Relaxed surfaces of NiSnO3 (R-3)

Miller indices refer to the conventional cell with roughly a = 5.2 Å, c = 13.9 Å. A slab's termination, or an adsorbate's site, needn't be the most stable one. Unless it was free, the lattice is the bulk crystal's, which may come from another functional.

A (0001) slab (8 Ni, 24 O and 8 Sn atoms), relaxed in r2SCAN+rVV10:
40
Lattice="5.2409 0 0 -2.6205 4.5388 0 0 0 32.228" pbc="T T F"
Ni 0 0 7.628
O 3.421 0.077 8.039
O 0.977 1.537 8.039
O 3.464 2.924 8.039
Sn 0 3.026 8.988
Sn 2.62 1.513 9.336
O -0.834 1.651 10.337
O 1.608 2.991 10.337
O -0.774 4.435 10.337
Ni 0 0 11.229
Ni 0 3.026 11.789
O 0.779 1.363 12.663
O -1.83 3.182 12.663
O 1.05 4.532 12.663
Sn 2.62 1.513 13.501
Sn 0 0 14.107
O 1.834 0.154 14.953
O 4.19 1.512 14.953
O 1.837 2.873 14.953
Ni 0 3.026 15.849
Ni 2.62 1.513 16.379
O 0.784 1.666 17.275
O -1.57 3.027 17.275
O 0.786 4.385 17.275
Sn 0 0 18.121
Sn 0 3.026 18.727
O 1.57 0.007 19.565
O 4.45 1.357 19.565
O 1.841 3.176 19.565
Ni 2.62 1.513 20.439
Ni 0 0 20.999
O 3.395 0.103 21.891
O 1.013 1.547 21.891
O 3.454 2.888 21.891
Sn 0 3.026 22.892
Sn 2.62 1.513 23.24
O -0.843 1.614 24.189
O 1.644 3.001 24.189
O -0.801 4.462 24.189
Ni 0 0 24.6

A (10-17) slab (24 Ni, 72 O and 24 Sn atoms), relaxed in r2SCAN+rVV10:
120
Lattice="5.2409 0 0 0 23.1099 0 0 0 27.8818" pbc="T T F"
O 1.531 17.777 7.208
O 4.403 19.065 7.696
Ni 5.198 20.744 7.973
Sn 0.072 17.245 8.438
O 1.8 20.731 8.359
Sn 2.581 18.856 8.489
O 0.689 15.349 8.688
O 4.301 22.089 8.95
O 1.564 10.534 9.01
O 3.445 17.049 9.24
O 1.805 0.316 9.506
O 4.46 11.868 9.545
Ni 0.006 13.677 9.506
Ni 2.456 15.359 9.549
Ni 2.616 1.98 9.798
O 1.032 18.332 9.891
Sn 2.629 21.569 10.086
O 4.453 1.906 10.185
O 1.855 13.488 10.205
Sn 0.111 10.006 10.252
Sn 2.642 11.579 10.293
O 3.395 19.669 10.344
Sn 0.007 0.051 10.396
O 0.728 8.103 10.539
O 1.681 3.29 10.77
O 4.156 14.732 10.773
O 3.482 9.763 11.035
O 0.846 21.353 11.096
Ni 2.619 17.882 11.152
Ni 0 19.484 11.218
Ni 0.023 6.438 11.349
O 4.455 4.637 11.375
Ni 2.487 8.071 11.414
O 1.847 15.983 11.361
O 3.637 22.579 11.617
O 1.084 11.053 11.715
Sn 0.021 2.758 11.936
O 4.443 17.659 12.025
O 1.86 6.193 12.065
Sn 2.616 14.127 12.112
Sn 5.222 15.797 12.146
O 0.781 0.847 12.195
Sn 2.66 4.305 12.222
O 3.412 12.286 12.22
O 1.565 18.918 12.546
O 4.151 7.43 12.633
O 3.465 2.472 12.905
O 0.774 13.981 12.922
Ni 2.626 10.548 13.007
Ni 5.234 22.087 12.969
Ni 2.628 0.589 13.05
Ni 0.008 12.104 13.084
O 4.477 20.181 13.11
O 1.857 8.664 13.227
O 1.05 3.72 13.456
O 3.661 15.211 13.472
O 1.838 21.852 13.789
O 4.46 10.321 13.88
Sn 0.007 18.347 13.867
Sn 2.621 20 13.876
Sn 2.619 6.809 14.006
Sn 5.234 8.462 14.015
O 0.781 16.488 14.002
O 3.403 4.957 14.092
O 1.58 11.598 14.41
O 4.191 23.089 14.426
O 3.384 18.145 14.655
Ni 2.613 3.11 14.831
O 0.764 6.629 14.772
Ni 5.233 14.706 14.797
Ni 0.007 4.722 14.913
Ni 2.615 16.261 14.875
O 1.776 1.227 14.977
O 4.467 12.828 14.96
O 1.09 19.379 15.249
O 3.676 7.891 15.336
O 4.46 2.853 15.687
Sn 0.018 11.012 15.736
O 1.829 14.524 15.662
Sn 2.581 22.504 15.659
Sn 2.625 12.682 15.77
O 3.381 20.617 15.817
Sn 5.219 0.941 15.946
O 0.798 9.15 15.857
O 4.157 15.756 16.167
O 1.604 4.23 16.265
O 3.394 10.826 16.521
Ni 2.754 18.738 16.467
Ni 5.217 20.371 16.532
O 0.786 22.172 16.506
Ni 0 7.325 16.664
Ni 2.622 8.928 16.729
O 4.395 5.456 16.786
O 1.759 17.047 16.847
O 3.56 0.41 17.112
O 1.085 12.077 17.109
O 4.513 18.706 17.343
Sn 5.234 3.648 17.486
O 1.846 7.14 17.538
Sn 2.599 15.23 17.589
Sn 5.13 16.804 17.63
O 0.788 1.793 17.696
O 3.386 13.321 17.677
Sn 2.612 5.241 17.796
O 4.209 8.477 17.991
Ni 2.625 1.719 18.084
Ni 2.785 11.45 18.332
O 0.781 14.942 18.336
O 3.436 3.383 18.376
Ni 5.235 13.132 18.376
O 1.796 9.76 18.642
O 0.94 4.72 18.932
O 3.676 16.275 18.872
O 4.552 11.461 19.194
Sn 2.66 7.954 19.393
Sn 5.169 9.564 19.444
O 3.441 6.078 19.523
Ni 0.043 6.065 19.909
O 0.838 7.744 20.186
O 3.71 9.032 20.674

A (10-14) slab (16 Ni, 48 O and 16 Sn atoms), relaxed in r2SCAN+rVV10:
80
Lattice="5.2409 0 0 0 15.2292 0 0 0 25.2857" pbc="T T F"
O 1.568 1.654 7.172
O 1.568 9.268 7.172
O 4.478 2.841 8.032
O 4.478 10.456 8.032
O 0.713 6.513 8.054
O 0.713 14.127 8.054
Sn 0.117 0.828 8.243
Sn 0.117 8.443 8.243
Ni 0.025 4.641 8.41
Ni 0.025 12.256 8.41
Sn 2.651 2.369 8.661
Sn 2.651 9.983 8.661
O 3.48 0.41 8.932
Ni 2.479 6.277 8.868
O 3.48 8.025 8.932
Ni 2.479 13.891 8.868
O 1.87 4.262 9.03
O 1.87 11.877 9.03
O 1.094 1.495 9.914
O 4.16 5.333 9.889
O 1.094 9.109 9.914
O 4.16 12.948 9.889
O 3.412 2.571 10.707
O 3.412 10.186 10.707
O 1.858 6.391 10.777
O 1.858 14.006 10.777
Ni 2.628 0.671 11.029
Sn 2.623 4.394 11.035
Ni 2.628 8.286 11.029
Sn 2.623 12.008 11.035
Ni 0.01 2.162 11.498
Sn 5.234 5.993 11.492
Ni 0.01 9.776 11.498
Sn 5.234 13.608 11.492
O 4.46 0.218 11.82
O 0.779 4.037 11.785
O 4.46 7.833 11.82
O 0.779 11.651 11.785
O 3.668 5.093 12.627
O 3.668 12.708 12.627
O 1.573 1.321 12.659
O 1.573 8.936 12.659
O 4.462 2.377 13.501
O 0.781 6.196 13.465
O 4.462 9.992 13.501
O 0.781 13.81 13.465
Sn 0.007 0.421 13.794
Ni 5.231 4.252 13.788
Sn 0.007 8.035 13.794
Ni 5.231 11.867 13.788
Sn 2.618 2.02 14.251
Ni 2.613 5.743 14.257
Sn 2.618 9.635 14.251
Ni 2.613 13.357 14.257
O 3.383 0.023 14.509
O 3.383 7.638 14.509
O 1.829 3.842 14.579
O 1.829 11.457 14.579
O 1.081 1.081 15.397
O 4.147 4.919 15.371
O 1.081 8.695 15.397
O 4.147 12.534 15.371
O 3.371 2.152 16.256
O 3.371 9.767 16.256
Ni 2.762 0.137 16.418
O 1.761 6.004 16.353
Ni 2.762 7.752 16.418
O 1.761 13.619 16.353
Sn 2.59 4.045 16.625
Sn 2.59 11.66 16.625
Ni 5.215 1.773 16.876
Ni 5.215 9.387 16.876
Sn 5.124 5.586 17.043
Sn 5.124 13.2 17.043
O 4.528 7.516 17.232
O 4.528 15.131 17.232
O 0.763 3.573 17.254
O 0.763 11.187 17.254
O 3.673 4.76 18.114
O 3.673 12.375 18.114
